Relaxed structures from a DFT study of Hf on Si's site next to a vacancy of O in SiO2 (P3221)

They can include metastable forms, forms that only their symmetry keeps from distorting, and reference structures, such as a clean host or a free molecule. Many lattices were held, and may come from another functional. Learned potentials proposed many of the starting structures, and made any amorphous part.

A supercell with the defect (1 Hf, 95 O and 47 Si atoms), relaxed in r2SCAN:
143
Lattice="-12.2981 4.2602 0 -2.4596 -12.7805 0 7.3788 4.2602 10.8321" pbc="T T T"
Si -8.471 -6.262 0.009
Si -3.61 -6.245 0.005
Si -11.011 -2.046 0.009
Si -1.165 -1.997 -0.001
O -6.99 -6.014 0.599
O -2.146 -5.983 0.644
O -4.621 -1.786 0.637
O -12.008 2.516 0.643
O -7.097 2.485 0.633
O -4.657 -10.242 0.665
O -11.696 -5.749 0.687
O -9.558 -1.799 0.656
O -9.555 1.73 1.136
O -9.385 -6.787 1.242
O -4.57 -6.754 1.208
O -12.02 -2.564 1.165
O -7.082 -2.503 1.156
O -2.164 -2.502 1.169
O -4.637 1.767 1.15
O -2.235 -10.926 1.301
Si -6.046 -6.523 1.812
Si -1.176 -6.542 1.807
Si -8.533 -2.273 1.815
Si -3.63 -2.288 1.811
Si -11.003 1.992 1.794
Si -6.093 1.998 1.8
Si -3.722 -10.752 1.881
Si -10.848 -6.479 1.855
O -1.736 -7.965 2.363
O -11.543 -7.856 2.351
O -6.597 -7.904 2.439
O 0.753 -3.648 2.436
O -6.595 0.61 2.445
O -9.031 -3.661 2.47
O -4.137 -3.677 2.457
O -1.795 0.628 2.461
O 1.394 -1.14 2.946
O -1.079 -5.46 3.001
O -6.023 -5.41 2.988
O -3.601 -1.183 2.992
O -8.467 -1.147 2.973
O -6.031 3.129 2.954
O -3.684 -9.636 3.053
O -10.795 -5.488 3.13
Si -7.549 -8.511 3.598
Si -2.653 -8.521 3.596
Si -5.088 -4.262 3.63
Si -0.161 -4.276 3.612
Si -7.53 0 3.614
Si -2.691 -0.019 3.636
Si -9.97 4.288 3.553
Si -9.915 -4.258 3.684
O -8.484 -7.357 4.234
O -3.508 -7.304 4.2
O -1.107 -3.133 4.249
O -8.467 1.154 4.238
O 1.386 1.154 4.22
O -10.893 -3.122 4.277
O -6.014 -3.1 4.255
O -3.633 1.107 4.298
O -1.697 -9.138 4.744
O -9.011 3.678 4.705
O -4.176 -4.866 4.824
O 0.792 -4.872 4.771
O -6.589 -0.603 4.782
O -1.706 -0.623 4.765
O -4.163 3.639 4.766
O -8.946 -4.819 4.85
Si -8.511 -6.264 5.428
Si -3.605 -6.251 5.418
Si 1.319 -6.248 5.428
Si -6.076 -1.988 5.431
Si -1.154 -1.997 5.4
Si -8.525 2.295 5.383
Si -3.655 2.261 5.434
Si 1.29 2.258 5.395
O 0.309 -1.742 6.022
O -7.071 2.533 6.036
O -7.038 -6.117 6.056
O -2.151 -5.998 6.063
O -4.61 -1.768 6.079
O -9.526 -1.734 6.069
O -2.182 2.482 6.054
O 2.734 2.508 6.066
O 2.762 -2.452 6.545
O 0.274 1.73 6.539
O -4.58 -6.868 6.553
O 0.308 -6.755 6.583
O -7.078 -2.484 6.595
O -2.129 -2.488 6.591
O -4.634 1.792 6.627
O -7.086 6.031 6.571
Si -6.038 -6.642 7.205
Si -1.153 -6.521 7.223
Si -3.598 -2.306 7.219
Si -8.535 -2.237 7.246
Si 1.304 -2.247 7.195
Si -6.116 2.003 7.231
Si -1.175 1.966 7.208
Si 3.752 2.003 7.217
O -1.682 -7.912 7.846
O -4.069 -3.744 7.782
O 0.772 -3.635 7.826
O -6.646 0.612 7.832
O 3.239 -7.898 7.862
O -1.711 0.583 7.855
O 3.241 0.615 7.861
O -4.126 4.771 7.859
O -5.951 -5.526 8.364
O -1.091 -5.406 8.39
O 3.8 -5.388 8.416
O -3.556 -1.225 8.439
O 1.36 -1.142 8.374
O -6.074 3.108 8.415
O -1.079 3.08 8.378
O 3.819 3.123 8.381
Si -5.032 -4.341 8.938
Si 2.298 -8.513 9.021
Si -0.151 -4.248 9.005
Si -2.611 -0.048 9.042
Si 2.297 -0.001 9.022
Si -5.093 4.223 9.038
Si -0.155 4.243 9.009
Si -7.476 -0.027 9.104
O -5.98 -3.153 9.468
O 1.352 1.147 9.647
O -1.103 5.384 9.643
O 1.365 -7.366 9.665
O -1.083 -3.105 9.659
O 3.837 -3.104 9.682
O -3.572 1.085 9.681
O -5.99 5.408 9.665
O -4.135 -4.89 10.167
O 0.782 -4.857 10.173
O -1.651 -0.626 10.207
O 3.22 -0.605 10.204
O -4.168 3.594 10.207
O 0.783 3.647 10.184
O 5.686 3.645 10.19
Hf -6.055 -1.726 10.727
Si 1.283 -6.242 10.822
Si 1.298 2.257 10.821
Si -1.169 6.501 10.812
